Relaxed point defects in Mg2Cu3In3Si4S16 (P-4)

Each is one defect in a periodic cell, named by the atoms that it adds and removes. Nearby atoms may have rearranged, and its site needn't be the most stable one. Unless it was free, the lattice is the bulk crystal's, which may come from another functional.

S in place of one Cu atom (Cu11In12Mg8S65Si16, charge +1), loosely relaxed in r2SCAN:
112
Lattice="11.3162 0 0 0 11.3162 0 0 0 19.4008" pbc="T T T"
Mg 5.722 0.044 0.015
S 7.121 1.629 1.225
S 1.28 1.5 1.349
S 4.433 4.136 1.34
S 4.435 9.755 1.337
S 10.126 4.148 1.447
S 1.342 7.152 1.411
S 6.98 7.168 1.371
S 10.054 9.711 1.379
Si 5.803 2.851 2.347
Si 11.245 2.673 2.45
Si 5.692 8.466 2.449
Si 0.03 8.436 2.473
S 4.487 1.477 3.239
S 9.842 1.512 3.541
S 7.08 4.068 3.551
S 9.996 7.207 3.607
S 4.314 7.273 3.56
S 1.36 9.702 3.573
S 7.066 9.665 3.568
S 1.264 3.744 3.873
S 2.188 2.118 4.749
In 5.717 0.034 4.795
Cu 2.856 8.485 4.84
In 11.113 11.134 4.833
Cu 8.485 2.824 4.879
In 5.664 5.644 4.875
Cu 8.481 8.403 4.866
In 11.266 5.803 5.215
S 3.917 10.136 6.065
S 7.249 1.381 6.203
S 4.07 4.377 6.218
S 7.262 7.004 6.213
S 9.673 4.25 6.264
S 1.69 7.137 6.278
S 9.597 9.856 6.274
S 1.131 1.327 6.464
Si 8.433 5.637 7.343
Si 2.938 5.732 7.334
Si 8.399 11.293 7.324
Si 2.777 0.035 7.364
S 9.772 1.182 8.423
S 4.145 1.294 8.356
S 7.066 4.43 8.425
S 1.509 4.53 8.391
S 9.83 6.862 8.397
S 4.263 6.982 8.434
S 1.44 10.101 8.415
S 7.017 10.086 8.395
Cu 5.597 0.045 9.689
Cu 11.296 0.015 9.71
Cu 0.002 5.682 9.7
Cu 5.662 5.698 9.744
In 8.464 8.512 9.711
In 2.812 2.903 9.758
In 8.465 2.85 9.754
In 2.846 8.51 9.788
S 1.213 1.469 11.005
S 6.836 1.465 11.015
S 10.111 4.218 11.015
S 1.203 7.13 11.026
S 10.085 9.875 11.02
S 4.439 4.247 11.055
S 6.886 7.141 11.052
S 4.432 9.918 11.066
Si 0.001 2.837 12.111
Si 5.65 2.848 12.125
Si 5.671 8.53 12.127
Si 11.303 8.503 12.116
S 4.28 1.63 13.206
S 9.947 1.619 13.192
S 1.388 4.043 13.19
S 7.046 4.055 13.191
S 4.295 7.304 13.197
S 9.937 7.275 13.187
S 1.372 9.715 13.191
S 7.051 9.746 13.196
In 0.013 0.016 14.516
In 5.67 0.028 14.52
Cu 2.832 2.836 14.528
Cu 8.498 2.84 14.509
In 0.02 5.674 14.485
In 5.675 5.68 14.496
Cu 2.831 8.506 14.513
Cu 8.5 8.512 14.497
S 1.629 1.367 15.839
S 7.286 1.391 15.835
S 4.075 4.295 15.811
S 9.732 4.305 15.801
S 1.62 7.031 15.817
S 7.284 7.061 15.809
S 4.071 9.95 15.818
S 9.726 9.946 15.814
Si 8.515 0.01 16.9
Si 2.85 5.661 16.895
Si 8.514 5.686 16.875
Si 2.85 11.306 16.921
S 4.134 1.268 18.032
S 9.858 1.276 17.961
S 1.573 4.372 18.011
S 7.242 4.4 17.978
S 4.138 6.95 17.986
S 9.804 6.943 18.009
S 1.566 10.004 18.011
S 7.229 10.055 18.014
Mg 8.643 2.916 19.276
Mg 5.688 5.674 19.345
Mg 2.868 2.83 19.39
Mg 0.053 5.675 19.366
Mg 2.865 8.472 19.389
Mg 8.484 8.473 19.364
Mg -0.001 11.255 19.362

S in place of one Mg atom (Cu12In12Mg7S65Si16, charge -2), loosely relaxed in r2SCAN:
112
Lattice="11.3162 0 0 0 11.3162 0 0 0 19.4008" pbc="T T T"
Mg 8.5 2.785 0.018
Mg 5.598 5.614 0.03
S 2.325 1.419 0.486
S 10.188 9.799 1.238
S 10.079 4.112 1.334
S 1.326 7.172 1.345
S 6.933 7.24 1.335
S 6.877 1.589 1.384
S 4.321 4.19 1.433
S 4.345 9.793 1.359
S 0.984 1.209 2.085
Si 5.602 2.95 2.441
Si 0.022 8.467 2.405
Si 5.659 8.528 2.431
Si 11.193 2.912 2.661
S 9.912 7.29 3.509
S 7.022 9.75 3.549
S 4.287 1.694 3.609
S 7.039 4.086 3.603
S 4.306 7.314 3.567
S 1.348 9.591 3.642
S 1.316 4.136 3.653
S 9.793 1.746 3.779
In 0.01 0.049 4.769
In 5.641 0.059 4.84
In 5.663 5.694 4.846
Cu 8.487 8.521 4.844
Cu 2.8 2.875 4.908
In 11.282 5.77 4.913
Cu 2.868 8.461 4.919
Cu 8.352 2.943 5.052
S 1.595 1.379 6.199
S 4.045 4.339 6.205
S 7.266 7.08 6.201
S 4.059 9.972 6.201
S 9.696 9.995 6.155
S 7.197 1.397 6.287
S 9.707 4.359 6.262
S 1.606 7.08 6.269
Si 2.821 0.016 7.273
Si 8.483 0.018 7.274
Si 2.833 5.687 7.309
Si 8.474 5.725 7.31
S 4.189 1.228 8.382
S 9.862 1.223 8.375
S 1.463 4.458 8.394
S 7.11 4.492 8.395
S 4.204 6.902 8.406
S 9.86 6.924 8.401
S 1.457 10.115 8.381
S 7.122 10.112 8.381
Cu -0.001 0.009 9.688
Cu 5.657 0.015 9.678
In 2.832 2.84 9.704
In 8.49 2.849 9.671
Cu 5.653 5.685 9.712
Cu 11.308 5.673 9.69
In 2.828 8.516 9.712
In 8.49 8.528 9.71
S 1.22 1.46 11.005
S 6.883 1.473 10.984
S 4.452 4.206 11.016
S 10.103 4.205 10.998
S 1.214 7.119 11
S 6.895 7.136 11.006
S 4.458 9.88 11.014
S 10.106 9.876 11.023
Si 5.682 2.837 12.105
Si 11.312 2.827 12.097
Si 5.681 8.506 12.103
Si 11.311 8.48 12.103
S 4.314 7.242 13.124
S 4.33 1.612 13.189
S 9.938 1.602 13.165
S 1.365 4.039 13.179
S 7.059 4.059 13.172
S 9.952 7.26 13.196
S 1.367 9.696 13.163
S 7.056 9.716 13.184
Cu 2.842 8.441 14.414
Cu 2.84 2.824 14.487
Cu 8.514 2.84 14.495
In 0.024 5.652 14.548
In 5.664 5.659 14.517
Cu 8.49 8.48 14.511
In 11.306 11.297 14.512
In 5.701 0.022 14.561
S 1.633 1.311 15.739
S 4.092 9.866 15.679
S 7.334 1.389 15.833
S 4.07 4.29 15.771
S 9.71 4.289 15.826
S 1.661 7.018 15.758
S 7.284 7.022 15.828
S 9.692 9.94 15.833
Si 2.904 11.25 16.81
Si 2.818 5.616 16.928
Si 8.496 5.652 16.943
Si 8.524 0.016 16.969
S 4.183 1.275 17.728
S 1.571 9.894 17.783
S 1.63 4.316 17.976
S 7.219 4.373 18.048
S 4.156 6.932 17.963
S 9.792 6.916 18.042
S 9.849 1.27 18.052
S 7.2 10.118 18.088
Mg 0.366 0.092 19.284
Mg 0.134 5.583 19.306
Mg 2.847 8.481 19.314
Mg 5.491 0.146 19.374
Mg 8.521 8.53 19.388

S in place of one Mg atom (Cu12In12Mg7S65Si16, charge -4), loosely relaxed in r2SCAN:
112
Lattice="11.3162 0 0 0 11.3162 0 0 0 19.4008" pbc="T T T"
Mg 5.429 0.206 0.023
Mg 8.55 2.792 0.021
S 2.366 1.452 0.447
S 10.187 9.819 1.247
S 4.417 4.222 1.326
S 6.929 7.247 1.268
S 6.932 1.6 1.373
S 10.108 4.051 1.392
S 1.314 7.215 1.388
S 4.323 9.784 1.358
S 1.084 1.183 2.084
Si 5.68 3.009 2.391
Si 5.66 8.514 2.399
Si 0.013 8.519 2.458
Si 11.271 2.857 2.706
S 4.337 1.766 3.511
S 1.379 4.22 3.54
S 9.925 7.278 3.517
S 7.027 9.755 3.478
S 7.094 4.124 3.592
S 4.348 7.303 3.576
S 1.314 9.633 3.717
S 9.958 1.682 3.9
In 5.648 0.099 4.757
Cu 2.95 3.085 4.761
Cu 8.422 8.469 4.779
In 5.711 5.705 4.897
In 0.031 5.766 4.922
Cu 2.899 8.476 4.901
Cu 8.394 2.9 5.004
In 0.115 11.305 5.216
S 1.76 1.693 6.059
S 9.481 9.984 6.123
S 4.055 10.087 6.105
S 4.123 4.355 6.236
S 9.732 4.354 6.234
S 7.309 7.082 6.236
S 7.129 1.442 6.259
S 1.674 7.064 6.252
Si 2.779 0.171 7.123
Si 8.35 0.022 7.275
Si 8.531 5.712 7.329
Si 2.936 5.736 7.372
S 1.156 10.294 7.697
S 9.763 1.205 8.349
S 1.505 4.523 8.439
S 7.132 4.519 8.411
S 4.225 6.963 8.443
S 7.028 10.109 8.405
S 4.129 1.17 8.452
S 9.901 6.888 8.458
Cu 0.06 11.261 9.46
In 2.809 2.845 9.72
In 8.441 2.832 9.672
Cu 5.632 5.72 9.721
In 8.455 8.519 9.69
Cu 0.006 5.668 9.819
In 2.388 8.625 9.784
Cu 5.627 11.298 9.76
S 1.19 1.337 10.895
S 10.226 9.774 10.87
S 6.857 1.474 10.999
S 10.1 4.087 11.016
S 4.456 4.208 11.026
S 6.902 7.153 11.037
S 4.479 9.908 11.119
S 1.07 6.745 11.54
Si 11.288 2.648 12.063
Si 5.674 2.845 12.124
Si 5.699 8.573 12.116
Si 11.208 8.371 12.167
S 9.885 1.465 13.148
S 4.339 1.603 13.213
S 1.351 3.772 13.195
S 7.054 4.045 13.215
S 4.36 7.265 13.157
S 1.285 9.641 13.187
S 7.104 9.745 13.243
S 9.718 7.368 13.3
In 0.074 5.709 14.158
Cu 2.815 8.416 14.409
Cu 8.573 2.819 14.497
In 5.662 5.673 14.534
In 11.282 11.233 14.541
In 5.709 0.011 14.57
Cu 2.868 2.733 14.554
Cu 8.384 8.552 14.686
S 9.78 4.366 15.691
S 1.602 6.964 15.684
S 4.071 9.846 15.66
S 1.603 1.264 15.782
S 7.36 1.391 15.843
S 4.047 4.283 15.775
S 7.237 7.018 15.939
S 9.694 9.927 15.958
Si 2.909 11.219 16.813
Si 2.756 5.607 16.892
Si 8.569 5.636 16.893
Si 8.528 0.044 17.022
S 4.229 1.258 17.655
S 1.581 9.881 17.822
S 4.104 6.94 17.912
S 1.623 4.328 18.024
S 7.301 4.34 18.006
S 9.89 1.301 18.06
S 9.821 6.89 18.067
S 7.197 10.179 18.168
Mg 0.389 0.111 19.309
Mg 5.649 5.637 19.286
Mg 2.84 8.454 19.328
Mg 0.133 5.574 19.383
Mg 8.55 8.541 19.367

S in place of one Mg atom (Cu12In12Mg7S65Si16, charge -1, atomic moments summing to 0.7 μB), loosely relaxed in r2SCAN:
112
Lattice="11.3162 0 0 0 11.3162 0 0 0 19.4008" pbc="T T T"
Mg 8.487 2.805 0.02
Mg 5.602 5.596 0.034
S 1.96 1.91 0.11
S 6.917 7.228 1.345
S 10.13 9.796 1.264
S 6.938 1.557 1.413
S 4.336 4.113 1.39
S 10.117 4.062 1.354
S 1.316 7.185 1.386
S 4.36 9.802 1.356
S 1.089 1.23 1.876
Si 5.626 2.912 2.439
Si 0.008 8.495 2.429
Si 5.655 8.521 2.449
Si 11.244 2.865 2.668
S 9.925 7.298 3.532
S 4.298 1.655 3.59
S 1.353 4.09 3.648
S 7.046 4.063 3.595
S 4.296 7.31 3.571
S 1.346 9.665 3.628
S 7.025 9.742 3.552
S 9.877 1.653 3.753
In 5.667 5.681 4.845
In 5.647 0.036 4.861
Cu 2.842 2.851 4.907
In 11.298 5.741 4.904
Cu 2.856 8.498 4.905
Cu 8.471 8.509 4.852
In 11.314 11.298 4.939
Cu 8.402 2.886 4.992
S 1.62 1.382 6.219
S 4.059 4.327 6.206
S 9.709 4.337 6.234
S 1.619 7.069 6.235
S 7.265 7.06 6.201
S 9.673 9.94 6.222
S 4.067 9.963 6.218
S 7.226 1.379 6.264
Si 2.844 0.013 7.3
Si 8.471 0.007 7.311
Si 2.84 5.683 7.3
Si 8.48 5.702 7.302
S 4.206 1.236 8.396
S 9.859 1.219 8.386
S 1.466 4.461 8.384
S 7.117 4.469 8.387
S 4.212 6.898 8.394
S 9.866 6.902 8.392
S 1.471 10.116 8.395
S 7.109 10.103 8.405
Cu 0.005 0.014 9.697
Cu 5.661 0.021 9.701
In 2.83 2.847 9.707
In 8.499 2.854 9.693
Cu 0.004 5.672 9.694
Cu 5.662 5.677 9.7
In 2.837 8.502 9.716
In 8.502 8.508 9.71
S 1.219 1.47 11.013
S 6.89 1.474 11
S 4.45 4.217 11.013
S 10.109 4.217 11.013
S 1.229 7.114 11.013
S 6.903 7.118 11.005
S 4.465 9.87 11.017
S 10.113 9.869 11.018
Si 0.001 2.838 12.109
Si 5.676 2.845 12.096
Si 0.009 8.483 12.103
Si 5.691 8.492 12.093
S 1.381 9.726 13.149
S 4.31 1.617 13.169
S 9.943 1.613 13.183
S 1.371 4.038 13.205
S 7.05 4.061 13.174
S 4.323 7.266 13.155
S 9.97 7.264 13.201
S 7.071 9.7 13.176
Cu 2.87 8.519 14.421
In 5.697 0.011 14.483
Cu 2.853 2.821 14.502
Cu 8.488 2.834 14.5
In 5.677 5.664 14.52
Cu 8.503 8.47 14.515
In 0.004 11.31 14.5
In 0.035 5.662 14.567
S 1.679 7.081 15.731
S 4.117 9.915 15.75
S 1.648 1.317 15.775
S 7.276 1.383 15.822
S 4.074 4.297 15.784
S 9.693 4.294 15.811
S 7.282 7.032 15.84
S 9.705 9.951 15.819
Si 8.495 0.01 16.923
Si 2.814 5.659 16.878
Si 8.495 5.653 16.939
Si 2.885 11.261 16.866
S 1.488 4.393 17.816
S 1.585 9.926 17.9
S 4.095 1.279 17.953
S 9.787 1.296 18.003
S 7.216 4.375 18.045
S 4.139 6.914 17.989
S 7.202 10.071 18.038
S 9.788 6.914 18.051
Mg 0.189 0.072 19.242
Mg 0.118 5.606 19.341
Mg 5.628 0.076 19.391
Mg 2.862 8.451 19.363
Mg 8.504 8.501 19.39

S in place of one Si atom (Cu12In12Mg8S65Si15, charge +2), relaxed in r2SCAN:
112
Lattice="11.3162 0 0 0 11.3162 0 0 0 19.4008" pbc="T T T"
Mg 0.006 -0.001 0.015
Mg 5.661 0.007 0.012
Mg 2.829 2.835 0.014
Mg 8.49 2.82 0.017
Mg 5.658 5.65 0.011
Mg 11.313 5.656 0.014
Mg 2.837 8.479 -0.001
Mg 8.482 8.493 0
S 1.287 1.541 1.385
S 6.941 1.537 1.395
S 4.375 4.12 1.391
S 10.035 4.115 1.387
S 1.286 7.197 1.377
S 6.938 7.199 1.375
S 4.379 9.774 1.375
S 10.032 9.776 1.377
Si 0.002 2.826 2.486
Si 5.658 2.831 2.489
Si 0.001 8.487 2.474
Si 5.659 8.487 2.481
S 4.287 1.611 3.586
S 9.945 1.612 3.582
S 1.371 4.048 3.583
S 7.033 4.046 3.584
S 4.291 7.271 3.586
S 9.945 7.266 3.568
S 1.373 9.71 3.567
S 7.027 9.703 3.586
In 0.003 0.001 4.87
Cu 2.83 2.83 4.887
Cu 8.487 2.826 4.888
In 5.67 5.662 4.88
In 11.31 5.66 4.873
Cu 2.823 8.492 4.876
Cu 8.495 8.484 4.878
In 5.651 11.31 4.884
S 1.606 1.381 6.22
S 7.274 1.365 6.214
S 4.043 4.296 6.212
S 9.713 4.272 6.221
S 7.283 7.036 6.224
S 1.592 7.052 6.208
S 4.034 9.938 6.222
S 9.729 9.922 6.21
Si 2.826 0.008 7.284
Si 8.496 5.649 7.281
Si 2.821 5.682 7.263
Si 8.497 11.293 7.262
S 4.219 1.19 8.408
S 9.873 1.21 8.366
S 1.444 4.448 8.367
S 7.105 4.469 8.409
S 9.861 6.845 8.432
S 4.195 6.881 8.376
S 1.455 10.129 8.428
S 7.125 10.091 8.376
In 8.405 2.756 9.6
In 2.917 2.901 9.596
Cu 0.022 0.022 9.729
Cu 11.295 5.633 9.733
Cu 5.635 5.685 9.703
In 2.846 8.488 9.694
In 8.472 8.488 9.698
Cu 5.684 11.286 9.704
S 6.879 1.434 11.035
S 1.178 1.478 11
S 4.438 4.223 11.035
S 10.143 4.179 11.006
S 1.229 7.109 11.027
S 6.876 7.109 11.022
S 4.442 9.862 11.022
S 10.093 9.864 11.028
S 0.004 2.826 12.09
Si 5.658 2.828 12.1
Si 0.002 8.486 12.096
Si 5.66 8.486 12.102
S 4.286 1.608 13.181
S 9.95 1.645 13.193
S 1.367 4.009 13.191
S 7.032 4.046 13.183
S 4.286 7.271 13.188
S 9.928 7.266 13.166
S 1.391 9.705 13.167
S 7.034 9.701 13.188
Cu 8.519 2.791 14.478
Cu 2.796 2.858 14.477
In 5.661 5.671 14.506
Cu 2.85 8.506 14.502
Cu 8.469 8.465 14.502
In 5.655 11.299 14.507
In 11.254 5.73 14.581
In 0.066 11.243 14.582
S 1.609 1.383 15.835
S 7.297 1.366 15.778
S 4.018 4.285 15.775
S 9.708 4.274 15.831
S 1.627 7.036 15.797
S 7.266 7.017 15.825
S 9.692 9.936 15.798
S 4.053 9.951 15.828
Si 2.847 0.007 16.938
Si 8.503 0.005 16.924
Si 2.816 5.649 16.921
Si 8.472 5.648 16.938
S 4.133 1.301 18.009
S 9.792 1.287 18.004
S 1.527 4.369 18.003
S 7.188 4.353 18.011
S 4.12 6.922 17.995
S 9.771 6.931 18.009
S 1.548 10.04 18.01
S 7.197 10.049 17.996

S in place of one In atom (Cu12In11Mg8S65Si16, charge +1), relaxed in r2SCAN:
112
Lattice="11.3162 0 0 0 11.3162 0 0 0 19.4008" pbc="T T T"
Mg 2.829 2.83 -0.002
Mg 8.485 2.837 0.002
Mg 5.65 5.67 0.004
Mg 11.311 5.676 0.012
Mg 8.488 8.5 0.006
S 1.278 1.543 1.377
S 6.939 1.547 1.385
S 4.373 4.126 1.385
S 10.034 4.123 1.388
S 1.287 7.221 1.391
S 6.934 7.211 1.389
S 4.38 9.79 1.387
S 10.041 9.795 1.385
Si 0.007 2.838 2.481
Si 5.659 2.84 2.48
Si 0.008 8.512 2.488
Si 5.664 8.508 2.489
S 4.288 1.62 3.58
S 9.965 1.618 3.596
S 1.383 4.056 3.574
S 7.026 4.054 3.587
S 4.303 7.307 3.617
S 9.955 7.286 3.575
S 1.377 9.739 3.599
S 7.042 9.719 3.589
In 0.025 0.036 4.927
In 5.687 0.034 4.867
Cu 8.498 2.842 4.882
Cu 2.851 2.856 4.886
In 0.023 5.68 4.873
In 5.658 5.661 4.901
Cu 8.505 8.497 4.888
Cu 2.86 8.557 4.91
S 7.29 1.38 6.222
S 4.035 4.318 6.219
S 9.74 4.285 6.194
S 7.292 7.03 6.21
S 1.614 7.094 6.183
S 9.732 9.944 6.215
S 1.638 1.443 6.261
S 4.077 10.025 6.279
Si 2.816 0.052 7.332
Si 2.77 5.676 7.283
Si 8.519 5.651 7.268
Si 8.505 11.308 7.293
S 1.396 4.487 8.322
S 4.371 1.243 8.43
S 9.875 1.202 8.392
S 7.155 4.414 8.356
S 4.167 6.893 8.376
S 9.869 6.879 8.381
S 7.125 10.063 8.355
S 1.467 10.183 8.453
S 3.25 2.638 9.637
Cu 0.029 5.642 9.628
Cu 5.675 5.695 9.581
In 8.535 2.827 9.705
In 2.8 8.487 9.708
In 8.475 8.453 9.709
Cu 5.721 11.254 9.726
Cu 11.274 0.058 9.827
S 4.538 3.918 10.627
S 6.982 1.36 11.048
S 10.129 4.191 11.011
S 1.184 7.121 11.01
S 6.84 7.074 11.006
S 4.423 9.85 11.024
S 10.044 9.852 11.041
S 1.167 1.307 11.211
Si 5.693 2.676 12.088
Si 0.003 2.788 12.118
Si 5.624 8.453 12.103
Si 11.283 8.479 12.117
S 6.939 4.071 13.088
S 4.256 1.583 13.169
S 9.889 1.662 13.247
S 1.38 4.047 13.171
S 4.236 7.225 13.161
S 9.914 7.25 13.189
S 1.338 9.678 13.214
S 7.002 9.656 13.192
In 11.291 0.017 14.492
Cu 2.816 2.836 14.502
Cu 8.38 2.87 14.49
In 11.313 5.638 14.49
In 5.609 5.659 14.535
Cu 2.805 8.457 14.507
Cu 8.477 8.47 14.517
In 5.63 11.272 14.512
S 1.606 1.364 15.805
S 7.231 1.357 15.798
S 4.032 4.269 15.838
S 9.657 4.298 15.789
S 1.584 7.011 15.827
S 7.235 7.024 15.817
S 4.023 9.92 15.82
S 9.69 9.949 15.81
Si 8.476 0.002 16.905
Si 2.81 5.651 16.927
Si 8.463 5.661 16.918
Si 2.813 11.311 16.911
S 4.106 1.277 18.006
S 9.759 1.295 17.995
S 1.523 4.374 18.029
S 7.184 4.378 18.023
S 4.102 6.937 18.017
S 9.756 6.938 18.015
S 1.527 10.035 18.015
S 7.193 10.044 18.017
Mg 5.653 0.014 19.398
Mg 11.305 0.018 19.383
Mg 2.831 8.502 19.399

Cu in place of one S atom (Cu13In12Mg8S63Si16, charge +1), relaxed in r2SCAN:
112
Lattice="11.3162 0 0 0 11.3162 0 0 0 19.4008" pbc="T T T"
Mg 2.842 8.476 0.025
Mg 8.473 8.472 0.03
Mg 0.003 11.294 0.003
Mg 5.655 11.285 0.074
S 1.291 1.538 1.373
S 6.939 1.564 1.423
S 4.366 4.123 1.393
S 10.035 4.132 1.375
S 6.954 7.135 1.405
S 1.292 7.176 1.397
S 10.045 9.756 1.406
S 4.394 9.703 1.461
Si 0.003 2.833 2.449
Si 5.671 2.877 2.501
Si 5.673 8.382 2.545
Si 0.012 8.462 2.495
S 1.383 4.075 3.539
S 9.943 1.63 3.555
S 9.964 7.25 3.614
S 1.378 9.684 3.604
S 7.058 9.651 3.577
S 4.345 1.633 3.653
S 6.958 4.096 3.682
S 4.311 7.191 3.69
Cu 2.636 2.572 4.676
Cu 8.496 2.866 4.846
In 11.257 11.278 4.841
In 11.315 5.638 4.918
Cu 8.464 8.432 4.92
Cu 2.854 8.482 4.897
In 5.732 11.265 4.877
In 5.425 5.446 5.189
S 1.5 1.418 6.205
S 7.311 1.368 6.169
S 9.721 4.255 6.234
S 1.731 6.917 6.183
S 7.222 6.96 6.197
S 9.703 9.91 6.219
S 4.033 10.014 6.201
Cu 4.089 3.606 6.713
Si 2.832 0.104 7.234
Si 2.932 5.561 7.308
Si 8.476 5.644 7.277
Si 8.501 11.313 7.286
S 4.208 1.528 8.184
S 9.87 1.221 8.37
S 1.484 4.432 8.414
S 7.106 4.407 8.373
S 4.26 6.845 8.368
S 9.852 6.869 8.357
S 7.099 10.13 8.362
S 1.539 10.225 8.418
Cu 5.64 0.14 9.585
Cu 11.302 0.028 9.703
In 8.497 2.811 9.706
Cu 5.69 5.639 9.7
Cu 11.3 5.674 9.685
In 2.861 8.491 9.657
In 8.483 8.502 9.673
In 2.8 2.875 9.862
S 4.47 9.913 10.914
S 6.856 1.472 11
S 10.132 4.184 10.984
S 1.234 7.138 10.974
S 6.886 7.137 11.001
S 10.1 9.871 10.985
S 1.226 1.418 11.066
S 4.463 4.246 11.066
Si 0.002 2.821 12.13
Si 5.679 2.848 12.136
Si 0.004 8.502 12.081
Si 5.673 8.545 12.057
S 4.291 7.331 13.143
S 4.297 1.628 13.202
S 9.937 1.615 13.206
S 1.372 4.045 13.203
S 7.057 4.062 13.205
S 9.95 7.28 13.165
S 1.368 9.719 13.176
S 7.044 9.744 13.161
In 5.667 0.005 14.52
Cu 2.834 2.831 14.527
Cu 8.492 2.834 14.537
In 0.002 5.681 14.512
In 5.657 5.706 14.476
Cu 2.832 8.51 14.491
Cu 8.488 8.504 14.486
In 0.001 11.315 14.533
S 1.624 1.365 15.842
S 7.267 1.372 15.843
S 4.062 4.319 15.798
S 9.717 4.305 15.828
S 7.273 7.048 15.808
S 1.618 7.05 15.812
S 4.06 9.943 15.821
S 9.699 9.944 15.831
Si 2.838 5.676 16.903
Si 8.481 5.671 16.911
Si 2.845 11.305 16.931
Si 8.484 11.313 16.936
S 9.778 1.274 18.038
S 1.556 4.387 18.007
S 7.196 4.378 18.006
S 4.122 6.95 18.017
S 9.764 6.952 18.02
S 1.559 10.022 18.035
S 4.136 1.251 18.054
S 7.201 10.041 18.059
Mg 2.841 2.831 19.38
Mg 8.482 2.833 19.393
Mg 0.004 5.668 19.376
Mg 5.652 5.65 19.389

Cu in place of one S atom (Cu13In12Mg8S63Si16, charge -1), loosely relaxed in r2SCAN:
112
Lattice="11.3162 0 0 0 11.3162 0 0 0 19.4008" pbc="T T T"
Mg 5.695 0.034 0.02
Mg 5.689 5.674 0.029
Mg 2.873 8.49 0.009
Mg 2.884 2.84 0.053
S 10.024 9.787 1.325
S 1.278 1.566 1.367
S 6.991 1.561 1.413
S 4.445 4.127 1.431
S 10.034 4.134 1.368
S 1.292 7.209 1.351
S 6.998 7.213 1.378
S 4.437 9.776 1.372
Si 0.006 8.517 2.429
Si 5.729 2.845 2.548
Si 0.005 2.855 2.478
Si 5.724 8.502 2.491
S 1.377 9.81 3.429
S 9.957 7.288 3.52
S 4.342 1.617 3.602
S 9.967 1.638 3.592
S 1.38 4.065 3.556
S 4.358 7.293 3.576
S 7.064 9.741 3.597
S 7.066 4.059 3.694
Cu 2.907 8.674 4.716
In 0.036 0.008 4.885
Cu 2.85 2.846 4.872
In 0.094 5.762 4.874
Cu 8.534 8.51 4.861
In 5.705 0.033 4.964
Cu 8.611 2.868 4.985
In 5.612 5.65 5.006
S 1.638 7.312 5.976
S 1.641 1.372 6.187
S 3.906 4.368 6.209
S 7.407 6.962 6.177
S 9.75 9.935 6.203
S 4.071 9.962 6.193
S 7.351 1.393 6.253
S 9.968 4.268 6.379
Si 2.472 5.725 7.19
Si 2.878 0.019 7.332
Si 8.538 11.294 7.319
Si 8.574 5.63 7.354
Cu 0.749 4.401 7.805
S 4.148 1.237 8.44
S 9.899 1.167 8.447
S 7.164 4.465 8.424
S 4.015 6.777 8.356
S 9.92 6.914 8.406
S 1.454 10.103 8.373
S 7.132 10.092 8.381
In 2.283 2.958 9.42
In 8.445 2.75 9.722
Cu 5.524 5.612 9.673
In 2.819 8.474 9.66
In 8.461 8.482 9.736
Cu 5.613 11.302 9.666
Cu 0.05 11.298 9.781
Cu 11.106 5.744 9.908
S 4.348 4.101 10.914
S 6.843 1.403 11.029
S 10.144 4.062 11.001
S 6.806 7.078 10.955
S 4.416 9.844 11.006
S 10.112 9.807 11.044
S 1.243 7.063 11.052
S 1.26 1.265 11.242
Si 5.569 2.826 12.021
Si 0.02 2.677 12.15
Si 11.311 8.422 12.128
Si 5.632 8.464 12.076
S 6.994 4.008 13.138
S 4.261 1.591 13.193
S 1.354 3.98 13.216
S 9.923 7.213 13.208
S 4.274 7.251 13.19
S 1.361 9.619 13.241
S 7.018 9.659 13.181
S 9.878 1.59 13.264
Cu 2.834 2.803 14.529
Cu 8.416 2.836 14.513
In 0.001 5.598 14.505
In 5.655 5.614 14.453
Cu 8.471 8.455 14.513
In 0 11.293 14.48
In 5.652 11.313 14.463
Cu 2.853 8.45 14.551
S 1.605 1.339 15.834
S 7.235 1.354 15.834
S 4.064 4.267 15.83
S 9.679 4.26 15.826
S 1.611 6.983 15.838
S 7.242 6.995 15.814
S 4.066 9.939 15.833
S 9.693 9.931 15.819
Si 2.85 5.631 16.927
Si 8.474 5.642 16.905
Si 2.842 11.304 16.923
Si 8.479 11.308 16.902
S 4.12 1.276 18.041
S 9.772 1.275 18.002
S 7.196 4.373 18.036
S 4.134 6.92 18.032
S 9.779 6.924 17.99
S 1.565 10.022 18.037
S 7.192 10.04 18.021
S 1.578 4.354 18.054
Mg 0.017 0.013 19.381
Mg 8.508 2.831 19.39
Mg 0.011 5.659 19.381
Mg 8.501 8.485 19.353
